Relaxed structures from a DFT study of an adlayer of CH on Si-terminated C49-TiSi2(021) (axes a < c < b)

They can include metastable forms and reference structures, such as a clean host or a free molecule. Learned potentials proposed many of the starting structures, and made any amorphous part.

A slab (C6H6Si60Ti30), relaxed in rev-vdW-DF2 with the first 50 atoms held:
102
Lattice="11.7086 0 0 -1.6479 11.592 0 0 0 25" pbc="T T F"
Si 1.822 2.099 6
Si 10.859 4.418 6
Si 8.188 6.736 6
Si 5.517 9.055 6
Si 2.845 11.373 6
Si 8.806 2.053 6.371
Si 6.135 4.371 6.371
Si 3.464 6.689 6.371
Si 0.793 9.008 6.371
Si 9.83 11.326 6.371
Ti 7.108 0.096 7.026
Ti 4.437 2.414 7.026
Ti 1.766 4.732 7.026
Ti -0.906 7.051 7.026
Ti 8.132 9.369 7.026
Ti 11.299 2.226 7.299
Ti 8.627 4.544 7.299
Ti 5.956 6.863 7.299
Ti 3.285 9.181 7.299
Ti 0.614 11.499 7.299
Si 9.6 0.269 7.954
Si 6.929 2.587 7.954
Si 4.258 4.906 7.954
Si 1.586 7.224 7.954
Si -1.085 9.543 7.954
Si 4.876 0.222 8.325
Si 2.205 2.541 8.325
Si -0.466 4.859 8.325
Si 8.571 7.177 8.325
Si 5.9 9.496 8.325
Si 0.732 0.844 9.162
Si 9.77 3.162 9.162
Si 7.098 5.481 9.162
Si 4.427 7.799 9.162
Si 1.756 10.117 9.162
Si 7.717 0.797 9.533
Si 5.045 3.115 9.533
Si 2.374 5.434 9.533
Si -0.297 7.752 9.533
Si 8.74 10.07 9.533
Ti 3.347 1.158 10.188
Ti 0.676 3.477 10.188
Ti 9.713 5.795 10.188
Ti 7.042 8.114 10.188
Ti 4.371 10.432 10.188
Ti 10.209 0.97 10.46
Ti 7.538 3.289 10.46
Ti 4.866 5.607 10.46
Ti 2.195 7.926 10.46
Ti -0.476 10.244 10.46
Si 5.839 1.334 11.128
Si 3.17 3.65 11.128
Si 0.505 5.976 11.123
Si 9.531 8.283 11.099
Si 6.869 10.614 11.123
Si 1.164 1.308 11.522
Si 10.185 3.65 11.497
Si 7.517 5.963 11.501
Si 4.851 8.279 11.497
Si 2.155 10.61 11.522
Si 8.73 1.973 12.318
Si 6.065 4.29 12.327
Si 3.396 6.603 12.318
Si 0.722 8.916 12.339
Si 9.749 11.243 12.339
Si 1.27 4.173 12.741
Si 10.308 6.474 12.726
Si 7.63 8.798 12.726
Si 4.976 11.118 12.741
Si 3.937 1.838 12.753
Ti 11.295 2.25 13.402
Ti 8.623 4.536 13.408
Ti 5.948 6.857 13.408
Ti 3.309 9.18 13.402
Ti 6.49 2.082 13.571
Ti 3.819 4.4 13.571
Ti 1.166 6.738 13.563
Ti 10.163 9.012 13.568
Ti 7.53 11.377 13.563
Ti 0.578 11.459 13.553
Si 4.89 0.209 14.327
Si 2.19 2.552 14.327
Si -0.476 4.871 14.334
Si 8.541 7.143 14.29
Si 5.913 9.488 14.334
Si 8.892 2.163 14.672
Si 6.221 4.469 14.68
Si 3.562 6.789 14.672
Si 0.926 9.032 14.743
Si 9.835 11.462 14.743
C 1.009 1.323 15.014
C 10.099 3.562 14.997
C 7.428 5.861 15.014
C 4.777 8.182 14.997
C 2.191 10.459 15.014
C -0.681 10.008 15.202
H 1.061 1.386 16.117
H 10.17 3.64 16.097
H 7.51 5.955 16.112
H 4.844 8.262 16.097
H 2.246 10.52 16.117
H -0.549 10.16 16.287

A slab (C6H6Si60Ti30), relaxed in rev-vdW-DF2 with the first 50 atoms held:
102
Lattice="11.7086 0 0 -1.6479 11.592 0 0 0 25" pbc="T T F"
Si 1.822 2.099 6
Si 10.859 4.418 6
Si 8.188 6.736 6
Si 5.517 9.055 6
Si 2.845 11.373 6
Si 8.806 2.053 6.371
Si 6.135 4.371 6.371
Si 3.464 6.689 6.371
Si 0.793 9.008 6.371
Si 9.83 11.326 6.371
Ti 7.108 0.096 7.026
Ti 4.437 2.414 7.026
Ti 1.766 4.732 7.026
Ti -0.906 7.051 7.026
Ti 8.132 9.369 7.026
Ti 11.299 2.226 7.299
Ti 8.627 4.544 7.299
Ti 5.956 6.863 7.299
Ti 3.285 9.181 7.299
Ti 0.614 11.499 7.299
Si 9.6 0.269 7.954
Si 6.929 2.587 7.954
Si 4.258 4.906 7.954
Si 1.586 7.224 7.954
Si -1.085 9.543 7.954
Si 4.876 0.222 8.325
Si 2.205 2.541 8.325
Si -0.466 4.859 8.325
Si 8.571 7.177 8.325
Si 5.9 9.496 8.325
Si 0.732 0.844 9.162
Si 9.77 3.162 9.162
Si 7.098 5.481 9.162
Si 4.427 7.799 9.162
Si 1.756 10.117 9.162
Si 7.717 0.797 9.533
Si 5.045 3.115 9.533
Si 2.374 5.434 9.533
Si -0.297 7.752 9.533
Si 8.74 10.07 9.533
Ti 3.347 1.158 10.188
Ti 0.676 3.477 10.188
Ti 9.713 5.795 10.188
Ti 7.042 8.114 10.188
Ti 4.371 10.432 10.188
Ti 10.209 0.97 10.46
Ti 7.538 3.289 10.46
Ti 4.866 5.607 10.46
Ti 2.195 7.926 10.46
Ti -0.476 10.244 10.46
Si 5.831 1.343 11.137
Si 3.171 3.653 11.124
Si 0.509 5.962 11.137
Si 9.531 8.284 11.105
Si 6.861 10.602 11.105
Si 1.149 1.324 11.52
Si 10.194 3.636 11.507
Si 7.509 5.961 11.499
Si 4.844 8.273 11.499
Si 2.165 10.604 11.507
Si 8.724 1.967 12.331
Si 6.057 4.28 12.324
Si 3.385 6.599 12.324
Si 0.72 8.914 12.331
Si 9.721 11.2 12.307
Si 10.305 6.479 12.728
Si 7.626 8.787 12.725
Si 4.964 11.115 12.728
Si 3.92 1.862 12.803
Si 1.292 4.143 12.803
Ti 8.616 4.552 13.398
Ti 5.939 6.843 13.412
Ti 3.294 9.171 13.398
Ti 11.255 2.246 13.458
Ti 0.639 11.459 13.458
Ti 6.516 2.087 13.575
Ti 3.814 4.394 13.57
Ti 1.149 6.745 13.575
Ti 10.18 8.987 13.558
Ti 7.465 11.344 13.558
Si 4.91 0.228 14.342
Si -0.466 4.893 14.342
Si 8.549 7.157 14.318
Si 5.882 9.471 14.318
Si 2.149 2.476 14.387
Si 9.977 11.496 14.59
Si 8.858 2.164 14.725
Si 6.217 4.463 14.681
Si 3.544 6.783 14.681
Si 0.896 9.075 14.725
C 10.038 3.662 14.99
C 7.416 5.868 15.002
C 4.766 8.168 15.002
C 2.213 10.454 14.99
C 10.173 0.8 15.214
C -0.64 10.184 15.214
H 10.105 3.71 16.091
H 7.502 5.948 16.101
H 4.833 8.264 16.101
H 2.251 10.526 16.092
H 10.199 0.909 16.311
H -0.535 10.225 16.311

A slab (C6H6Si60Ti30), relaxed in rev-vdW-DF2 with the first 50 atoms held:
102
Lattice="11.7086 0 0 -1.6479 11.592 0 0 0 25" pbc="T T F"
Si 1.822 2.099 6
Si 10.859 4.418 6
Si 8.188 6.736 6
Si 5.517 9.055 6
Si 2.845 11.373 6
Si 8.806 2.053 6.371
Si 6.135 4.371 6.371
Si 3.464 6.689 6.371
Si 0.793 9.008 6.371
Si 9.83 11.326 6.371
Ti 7.108 0.096 7.026
Ti 4.437 2.414 7.026
Ti 1.766 4.732 7.026
Ti -0.906 7.051 7.026
Ti 8.132 9.369 7.026
Ti 11.299 2.226 7.299
Ti 8.627 4.544 7.299
Ti 5.956 6.863 7.299
Ti 3.285 9.181 7.299
Ti 0.614 11.499 7.299
Si 9.6 0.269 7.954
Si 6.929 2.587 7.954
Si 4.258 4.906 7.954
Si 1.586 7.224 7.954
Si -1.085 9.543 7.954
Si 4.876 0.222 8.325
Si 2.205 2.541 8.325
Si -0.466 4.859 8.325
Si 8.571 7.177 8.325
Si 5.9 9.496 8.325
Si 0.732 0.844 9.162
Si 9.77 3.162 9.162
Si 7.098 5.481 9.162
Si 4.427 7.799 9.162
Si 1.756 10.117 9.162
Si 7.717 0.797 9.533
Si 5.045 3.115 9.533
Si 2.374 5.434 9.533
Si -0.297 7.752 9.533
Si 8.74 10.07 9.533
Ti 3.347 1.158 10.188
Ti 0.676 3.477 10.188
Ti 9.713 5.795 10.188
Ti 7.042 8.114 10.188
Ti 4.371 10.432 10.188
Ti 10.209 0.97 10.46
Ti 7.538 3.289 10.46
Ti 4.866 5.607 10.46
Ti 2.195 7.926 10.46
Ti -0.476 10.244 10.46
Si 5.84 1.328 11.122
Si 3.165 3.65 11.122
Si 0.499 5.972 11.123
Si 9.548 8.303 11.129
Si 6.865 10.608 11.123
Si 1.151 1.323 11.503
Si 10.189 3.649 11.502
Si 7.489 5.93 11.494
Si 4.85 8.283 11.502
Si 2.171 10.599 11.503
Si 8.736 1.967 12.319
Si 6.04 4.261 12.32
Si 3.389 6.607 12.319
Si 0.727 8.93 12.347
Si 9.762 11.25 12.347
Si 3.933 1.834 12.739
Si 1.259 4.164 12.734
Si 10.296 6.472 12.731
Si 7.63 8.786 12.731
Si 4.969 11.106 12.734
Ti 11.289 2.232 13.399
Ti 8.602 4.509 13.413
Ti 5.925 6.833 13.413
Ti 3.293 9.172 13.399
Ti 0.586 11.468 13.434
Ti 6.486 2.054 13.562
Ti 3.792 4.392 13.562
Ti 1.151 6.714 13.575
Ti 7.508 11.358 13.575
Ti 10.174 9.025 13.704
Si 4.868 0.197 14.306
Si 2.181 2.529 14.306
Si -0.489 4.839 14.321
Si 8.466 7.057 14.313
Si 5.883 9.471 14.321
Si 8.892 2.143 14.672
Si 6.165 4.405 14.681
Si 3.541 6.787 14.672
Si 0.924 9.074 14.706
Si 9.877 11.466 14.706
C 1.056 1.249 15.012
C 10.088 3.548 15.008
C 7.353 5.773 15.021
C 4.763 8.17 15.008
C 2.111 10.495 15.012
C 9.448 8.186 15.327
H 1.119 1.352 16.11
H 10.152 3.634 16.108
H 7.468 5.907 16.111
H 4.838 8.246 16.108
H 2.205 10.572 16.11
H 9.451 8.186 16.423

A slab (C8H8Si60Ti30), relaxed in rev-vdW-DF2 with the first 50 atoms held:
106
Lattice="11.7086 0 0 -1.6479 11.592 0 0 0 25" pbc="T T F"
Si 1.822 2.099 6
Si 10.859 4.418 6
Si 8.188 6.736 6
Si 5.517 9.055 6
Si 2.845 11.373 6
Si 8.806 2.053 6.371
Si 6.135 4.371 6.371
Si 3.464 6.689 6.371
Si 0.793 9.008 6.371
Si 9.83 11.326 6.371
Ti 7.108 0.096 7.026
Ti 4.437 2.414 7.026
Ti 1.766 4.732 7.026
Ti -0.906 7.051 7.026
Ti 8.132 9.369 7.026
Ti 11.299 2.226 7.299
Ti 8.627 4.544 7.299
Ti 5.956 6.863 7.299
Ti 3.285 9.181 7.299
Ti 0.614 11.499 7.299
Si 9.6 0.269 7.954
Si 6.929 2.587 7.954
Si 4.258 4.906 7.954
Si 1.586 7.224 7.954
Si -1.085 9.543 7.954
Si 4.876 0.222 8.325
Si 2.205 2.541 8.325
Si -0.466 4.859 8.325
Si 8.571 7.177 8.325
Si 5.9 9.496 8.325
Si 0.732 0.844 9.162
Si 9.77 3.162 9.162
Si 7.098 5.481 9.162
Si 4.427 7.799 9.162
Si 1.756 10.117 9.162
Si 7.717 0.797 9.533
Si 5.045 3.115 9.533
Si 2.374 5.434 9.533
Si -0.297 7.752 9.533
Si 8.74 10.07 9.533
Ti 3.347 1.158 10.188
Ti 0.676 3.477 10.188
Ti 9.713 5.795 10.188
Ti 7.042 8.114 10.188
Ti 4.371 10.432 10.188
Ti 10.209 0.97 10.46
Ti 7.538 3.289 10.46
Ti 4.866 5.607 10.46
Ti 2.195 7.926 10.46
Ti -0.476 10.244 10.46
Si 5.837 1.328 11.098
Si 3.186 3.66 11.121
Si 0.504 5.988 11.121
Si 9.53 8.284 11.098
Si 6.855 10.596 11.081
Si 1.173 1.307 11.499
Si 10.166 3.664 11.499
Si 7.534 5.946 11.518
Si 4.85 8.286 11.498
Si 2.155 10.614 11.518
Si 3.395 6.609 12.317
Si 8.772 1.966 12.38
Si 6.083 4.28 12.351
Si 0.71 8.943 12.351
Si 9.749 11.28 12.38
Si 3.951 1.841 12.737
Si 1.324 4.224 12.731
Si 10.304 6.489 12.736
Si 7.618 8.787 12.708
Si 4.956 11.098 12.708
Ti -0.317 2.333 13.326
Ti 5.945 6.866 13.392
Ti 3.289 9.171 13.392
Ti 8.646 4.521 13.523
Ti 7.486 11.324 13.498
Ti 0.588 11.515 13.523
Ti 6.512 2.047 13.584
Ti 3.881 4.422 13.566
Ti 1.161 6.783 13.566
Ti 10.147 9.053 13.584
Si 4.858 0.182 14.288
Si 2.258 2.607 14.324
Si -0.408 4.921 14.324
Si 8.534 7.154 14.288
Si 5.878 9.471 14.276
Si 3.554 6.793 14.677
Si 11.454 0.052 14.846
Si 9.125 2.074 14.846
Si 6.215 4.438 14.755
Si 0.848 9.095 14.754
C 1.034 1.427 14.989
C 10.307 3.542 14.989
C 7.397 5.897 15.028
C 4.763 8.187 14.99
C 2.126 10.471 15.028
C 7.444 2.873 15.238
C -0.875 10.091 15.238
C 9.751 0.443 15.515
H 1.057 1.535 16.091
H 10.411 3.579 16.091
H 7.453 6.028 16.124
H 4.842 8.278 16.089
H 2.248 10.546 16.123
H 7.493 3.106 16.317
H -0.651 10.173 16.317
H 7.683 11.55 16.405

A slab (C8H8Si60Ti30), relaxed in rev-vdW-DF2 with the first 50 atoms held:
106
Lattice="11.7086 0 0 -1.6479 11.592 0 0 0 25" pbc="T T F"
Si 1.822 2.099 6
Si 10.859 4.418 6
Si 8.188 6.736 6
Si 5.517 9.055 6
Si 2.845 11.373 6
Si 8.806 2.053 6.371
Si 6.135 4.371 6.371
Si 3.464 6.689 6.371
Si 0.793 9.008 6.371
Si 9.83 11.326 6.371
Ti 7.108 0.096 7.026
Ti 4.437 2.414 7.026
Ti 1.766 4.732 7.026
Ti -0.906 7.051 7.026
Ti 8.132 9.369 7.026
Ti 11.299 2.226 7.299
Ti 8.627 4.544 7.299
Ti 5.956 6.863 7.299
Ti 3.285 9.181 7.299
Ti 0.614 11.499 7.299
Si 9.6 0.269 7.954
Si 6.929 2.587 7.954
Si 4.258 4.906 7.954
Si 1.586 7.224 7.954
Si -1.085 9.543 7.954
Si 4.876 0.222 8.325
Si 2.205 2.541 8.325
Si -0.466 4.859 8.325
Si 8.571 7.177 8.325
Si 5.9 9.496 8.325
Si 0.732 0.844 9.162
Si 9.77 3.162 9.162
Si 7.098 5.481 9.162
Si 4.427 7.799 9.162
Si 1.756 10.117 9.162
Si 7.717 0.797 9.533
Si 5.045 3.115 9.533
Si 2.374 5.434 9.533
Si -0.297 7.752 9.533
Si 8.74 10.07 9.533
Ti 3.347 1.158 10.188
Ti 0.676 3.477 10.188
Ti 9.713 5.795 10.188
Ti 7.042 8.114 10.188
Ti 4.371 10.432 10.188
Ti 10.209 0.97 10.46
Ti 7.538 3.289 10.46
Ti 4.866 5.607 10.46
Ti 2.195 7.926 10.46
Ti -0.476 10.244 10.46
Si 5.841 1.341 11.133
Si 3.171 3.661 11.129
Si 0.505 5.977 11.139
Si 9.544 8.292 11.13
Si 6.871 10.608 11.133
Si 1.138 1.307 11.492
Si 10.188 3.644 11.514
Si 7.499 5.948 11.492
Si 4.846 8.268 11.502
Si 2.161 10.599 11.502
Si 8.738 1.973 12.33
Si 6.04 4.276 12.345
Si 3.376 6.61 12.332
Si 0.727 8.909 12.332
Si 9.75 11.218 12.345
Si 1.242 4.123 12.695
Si 10.274 6.447 12.695
Si 4.945 11.093 12.688
Si 3.947 1.873 12.752
Si 7.665 8.808 12.752
Ti 11.333 2.195 13.405
Ti 8.592 4.573 13.405
Ti 5.988 6.852 13.398
Ti 3.312 9.213 13.387
Ti 0.599 11.53 13.399
Ti 6.544 1.997 13.645
Ti 7.422 11.397 13.644
Ti 3.709 4.452 13.67
Ti 1.109 6.675 13.702
Ti 10.251 8.935 13.671
Si 4.846 0.209 14.277
Si 2.182 2.506 14.311
Si -0.509 4.81 14.266
Si 8.54 7.149 14.311
Si 5.891 9.464 14.277
Si 8.977 2.247 14.666
Si 6.196 4.453 14.7
Si 3.614 6.913 14.655
Si 0.994 9.188 14.654
Si 9.901 11.399 14.7
C 1.059 1.212 15.001
C 7.417 5.857 15.001
C 7.859 0.957 15.132
C 10.138 3.587 15.1
C 2.511 5.608 15.136
C -0.143 7.913 15.136
C 4.817 8.229 15.084
C 2.126 10.565 15.085
H 7.549 0.599 16.115
H 1.123 1.286 16.101
H 2.215 5.267 16.129
H 7.482 5.929 16.101
H -0.436 7.571 16.131
H 10.214 3.676 16.197
H 4.871 8.315 16.182
H 2.205 10.63 16.182

A slab (C8H8Si60Ti30), relaxed in rev-vdW-DF2 with the first 50 atoms held:
106
Lattice="11.7086 0 0 -1.6479 11.592 0 0 0 25" pbc="T T F"
Si 1.822 2.099 6
Si 10.859 4.418 6
Si 8.188 6.736 6
Si 5.517 9.055 6
Si 2.845 11.373 6
Si 8.806 2.053 6.371
Si 6.135 4.371 6.371
Si 3.464 6.689 6.371
Si 0.793 9.008 6.371
Si 9.83 11.326 6.371
Ti 7.108 0.096 7.026
Ti 4.437 2.414 7.026
Ti 1.766 4.732 7.026
Ti -0.906 7.051 7.026
Ti 8.132 9.369 7.026
Ti 11.299 2.226 7.299
Ti 8.627 4.544 7.299
Ti 5.956 6.863 7.299
Ti 3.285 9.181 7.299
Ti 0.614 11.499 7.299
Si 9.6 0.269 7.954
Si 6.929 2.587 7.954
Si 4.258 4.906 7.954
Si 1.586 7.224 7.954
Si -1.085 9.543 7.954
Si 4.876 0.222 8.325
Si 2.205 2.541 8.325
Si -0.466 4.859 8.325
Si 8.571 7.177 8.325
Si 5.9 9.496 8.325
Si 0.732 0.844 9.162
Si 9.77 3.162 9.162
Si 7.098 5.481 9.162
Si 4.427 7.799 9.162
Si 1.756 10.117 9.162
Si 7.717 0.797 9.533
Si 5.045 3.115 9.533
Si 2.374 5.434 9.533
Si -0.297 7.752 9.533
Si 8.74 10.07 9.533
Ti 3.347 1.158 10.188
Ti 0.676 3.477 10.188
Ti 9.713 5.795 10.188
Ti 7.042 8.114 10.188
Ti 4.371 10.432 10.188
Ti 10.209 0.97 10.46
Ti 7.538 3.289 10.46
Ti 4.866 5.607 10.46
Ti 2.195 7.926 10.46
Ti -0.476 10.244 10.46
Si 5.837 1.33 11.095
Si 3.181 3.664 11.119
Si 0.497 5.986 11.134
Si 9.547 8.298 11.135
Si 6.859 10.593 11.079
Si 1.149 1.315 11.484
Si 10.173 3.661 11.507
Si 7.532 5.949 11.517
Si 4.847 8.273 11.495
Si 2.163 10.6 11.509
Si 6.067 4.286 12.344
Si 3.371 6.614 12.331
Si 0.712 8.936 12.331
Si 8.778 1.965 12.38
Si 9.765 11.249 12.393
Si 3.941 1.857 12.73
Si 1.313 4.21 12.734
Si 10.254 6.463 12.704
Si 7.648 8.785 12.723
Si 4.966 11.099 12.703
Ti -0.324 2.291 13.342
Ti 5.948 6.869 13.392
Ti 3.316 9.171 13.39
Ti 0.604 11.569 13.425
Ti 8.613 4.524 13.522
Ti 7.483 11.308 13.505
Ti 6.511 2.059 13.559
Ti 3.858 4.425 13.572
Ti 1.051 6.791 13.651
Ti 10.239 8.976 13.673
Si 4.879 0.215 14.262
Si 2.225 2.578 14.336
Si -0.461 4.865 14.261
Si 8.527 7.166 14.338
Si 5.883 9.459 14.266
Si 3.552 6.79 14.686
Si 0.987 9.245 14.659
Si 9.076 2.094 14.845
Si 6.17 4.439 14.755
Si 9.815 11.503 14.833
C 1.016 1.327 14.977
C 10.294 3.51 15.003
C 7.374 5.885 15.021
C 4.782 8.173 14.994
C -0.126 7.955 15.139
C 2.15 10.59 15.094
C 7.385 2.886 15.233
C 9.701 0.463 15.446
H 1.031 1.484 16.072
H 10.43 3.556 16.101
H 7.429 5.998 16.12
H -0.438 7.599 16.121
H 4.86 8.261 16.092
H 2.228 10.671 16.191
H 7.441 3.107 16.314
H 7.687 11.551 16.348

A slab (C8H8Si60Ti30), relaxed in rev-vdW-DF2 with the first 50 atoms held:
106
Lattice="11.7086 0 0 -1.6479 11.592 0 0 0 25" pbc="T T F"
Si 1.822 2.099 6
Si 10.859 4.418 6
Si 8.188 6.736 6
Si 5.517 9.055 6
Si 2.845 11.373 6
Si 8.806 2.053 6.371
Si 6.135 4.371 6.371
Si 3.464 6.689 6.371
Si 0.793 9.008 6.371
Si 9.83 11.326 6.371
Ti 7.108 0.096 7.026
Ti 4.437 2.414 7.026
Ti 1.766 4.732 7.026
Ti -0.906 7.051 7.026
Ti 8.132 9.369 7.026
Ti 11.299 2.226 7.299
Ti 8.627 4.544 7.299
Ti 5.956 6.863 7.299
Ti 3.285 9.181 7.299
Ti 0.614 11.499 7.299
Si 9.6 0.269 7.954
Si 6.929 2.587 7.954
Si 4.258 4.906 7.954
Si 1.586 7.224 7.954
Si -1.085 9.543 7.954
Si 4.876 0.222 8.325
Si 2.205 2.541 8.325
Si -0.466 4.859 8.325
Si 8.571 7.177 8.325
Si 5.9 9.496 8.325
Si 0.732 0.844 9.162
Si 9.77 3.162 9.162
Si 7.098 5.481 9.162
Si 4.427 7.799 9.162
Si 1.756 10.117 9.162
Si 7.717 0.797 9.533
Si 5.045 3.115 9.533
Si 2.374 5.434 9.533
Si -0.297 7.752 9.533
Si 8.74 10.07 9.533
Ti 3.347 1.158 10.188
Ti 0.676 3.477 10.188
Ti 9.713 5.795 10.188
Ti 7.042 8.114 10.188
Ti 4.371 10.432 10.188
Ti 10.209 0.97 10.46
Ti 7.538 3.289 10.46
Ti 4.866 5.607 10.46
Ti 2.195 7.926 10.46
Ti -0.476 10.244 10.46
Si 5.833 1.333 11.091
Si 3.185 3.665 11.133
Si 0.501 5.982 11.135
Si 9.55 8.296 11.129
Si 6.855 10.595 11.082
Si 1.16 1.314 11.492
Si 10.171 3.663 11.51
Si 7.534 5.938 11.512
Si 4.848 8.284 11.508
Si 2.152 10.598 11.498
Si 3.4 6.61 12.324
Si 0.719 8.909 12.339
Si 8.766 1.976 12.378
Si 6.045 4.293 12.355
Si 9.758 11.269 12.386
Si 3.936 1.848 12.733
Si 1.276 4.144 12.683
Si 7.652 8.792 12.721
Si 4.945 11.119 12.701
Si 10.313 6.514 12.76
Ti 11.362 2.274 13.342
Ti 6.008 6.868 13.388
Ti 3.26 9.222 13.391
Ti 0.616 11.506 13.428
Ti 8.618 4.547 13.528
Ti 7.476 11.324 13.492
Ti 6.498 2.066 13.565
Ti 1.218 6.644 13.646
Ti 10.192 9.087 13.586
Ti 3.755 4.455 13.669
Si 5.881 9.486 14.239
Si 4.857 0.214 14.29
Si 2.202 2.508 14.318
Si -0.459 4.862 14.265
Si 8.576 7.205 14.361
Si 3.66 6.918 14.651
Si 0.881 9.114 14.693
Si 9.06 2.104 14.847
Si 6.173 4.464 14.764
Si 9.767 11.477 14.844
C 0.984 1.276 14.978
C 10.303 3.499 15.004
C 7.417 5.904 15.013
C 2.074 10.538 15.006
C 2.537 5.637 15.134
C 4.809 8.274 15.081
C 7.379 2.911 15.233
C 9.654 0.46 15.454
H 1.009 1.464 16.069
H 10.452 3.538 16.101
H 2.241 5.276 16.119
H 7.458 6.001 16.113
H 2.153 10.613 16.105
H 4.882 8.366 16.177
H 7.425 3.114 16.317
H 7.615 11.562 16.354

A slab (C10H10Si60Ti30), relaxed in rev-vdW-DF2 with the first 50 atoms held:
110
Lattice="11.7086 0 0 -1.6479 11.592 0 0 0 25" pbc="T T F"
Si 1.822 2.099 6
Si 10.859 4.418 6
Si 8.188 6.736 6
Si 5.517 9.055 6
Si 2.845 11.373 6
Si 8.806 2.053 6.371
Si 6.135 4.371 6.371
Si 3.464 6.689 6.371
Si 0.793 9.008 6.371
Si 9.83 11.326 6.371
Ti 7.108 0.096 7.026
Ti 4.437 2.414 7.026
Ti 1.766 4.732 7.026
Ti -0.906 7.051 7.026
Ti 8.132 9.369 7.026
Ti 11.299 2.226 7.299
Ti 8.627 4.544 7.299
Ti 5.956 6.863 7.299
Ti 3.285 9.181 7.299
Ti 0.614 11.499 7.299
Si 9.6 0.269 7.954
Si 6.929 2.587 7.954
Si 4.258 4.906 7.954
Si 1.586 7.224 7.954
Si -1.085 9.543 7.954
Si 4.876 0.222 8.325
Si 2.205 2.541 8.325
Si -0.466 4.859 8.325
Si 8.571 7.177 8.325
Si 5.9 9.496 8.325
Si 0.732 0.844 9.162
Si 9.77 3.162 9.162
Si 7.098 5.481 9.162
Si 4.427 7.799 9.162
Si 1.756 10.117 9.162
Si 7.717 0.797 9.533
Si 5.045 3.115 9.533
Si 2.374 5.434 9.533
Si -0.297 7.752 9.533
Si 8.74 10.07 9.533
Ti 3.347 1.158 10.188
Ti 0.676 3.477 10.188
Ti 9.713 5.795 10.188
Ti 7.042 8.114 10.188
Ti 4.371 10.432 10.188
Ti 10.209 0.97 10.46
Ti 7.538 3.289 10.46
Ti 4.866 5.607 10.46
Ti 2.195 7.926 10.46
Ti -0.476 10.244 10.46
Si 5.844 1.33 11.097
Si 3.165 3.655 11.097
Si 0.491 5.967 11.1
Si 9.523 8.274 11.086
Si 6.862 10.599 11.1
Si 1.138 1.345 11.492
Si 10.189 3.632 11.52
Si 7.512 5.957 11.522
Si 4.833 8.28 11.52
Si 2.195 10.59 11.492
Si 8.737 1.942 12.34
Si 6.048 4.271 12.339
Si 3.364 6.605 12.34
Si 0.716 8.963 12.376
Si 9.797 11.245 12.376
Si 3.983 1.891 12.706
Si 1.282 4.174 12.714
Si 10.309 6.482 12.704
Si 7.638 8.8 12.704
Si 4.976 11.131 12.714
Ti 0.686 11.583 13.306
Ti 11.338 2.211 13.486
Ti 8.629 4.524 13.484
Ti 5.936 6.861 13.484
Ti 10.166 9.015 13.49
Ti 3.265 9.218 13.485
Ti 6.514 2.082 13.557
Ti 3.815 4.424 13.557
Ti 1.13 6.755 13.566
Ti 7.552 11.343 13.566
Si 4.888 0.257 14.283
Si 2.237 2.557 14.283
Si -0.439 4.88 14.294
Si 8.586 7.194 14.285
Si 5.917 9.526 14.294
Si 8.985 2.165 14.696
Si 6.254 4.508 14.694
Si 3.55 6.882 14.696
Si 0.765 9.287 14.835
Si -1.598 11.338 14.835
C 1.254 1.186 14.986
C 10.216 3.587 15.019
C 7.495 5.938 15.006
C 4.785 8.301 15.019
C 2.022 10.682 14.986
C 10.053 0.637 15.267
C 7.375 3.05 15.264
C 4.652 5.412 15.264
C 1.886 7.722 15.267
C -0.944 9.704 15.525
H 1.394 1.224 16.084
H 10.239 3.64 16.122
H 7.528 5.975 16.11
H 4.835 8.331 16.122
H 2.039 10.825 16.084
H 10.208 0.864 16.337
H 7.573 3.29 16.323
H 4.862 5.642 16.323
H 2.087 7.907 16.338
H 10.342 9.217 16.413
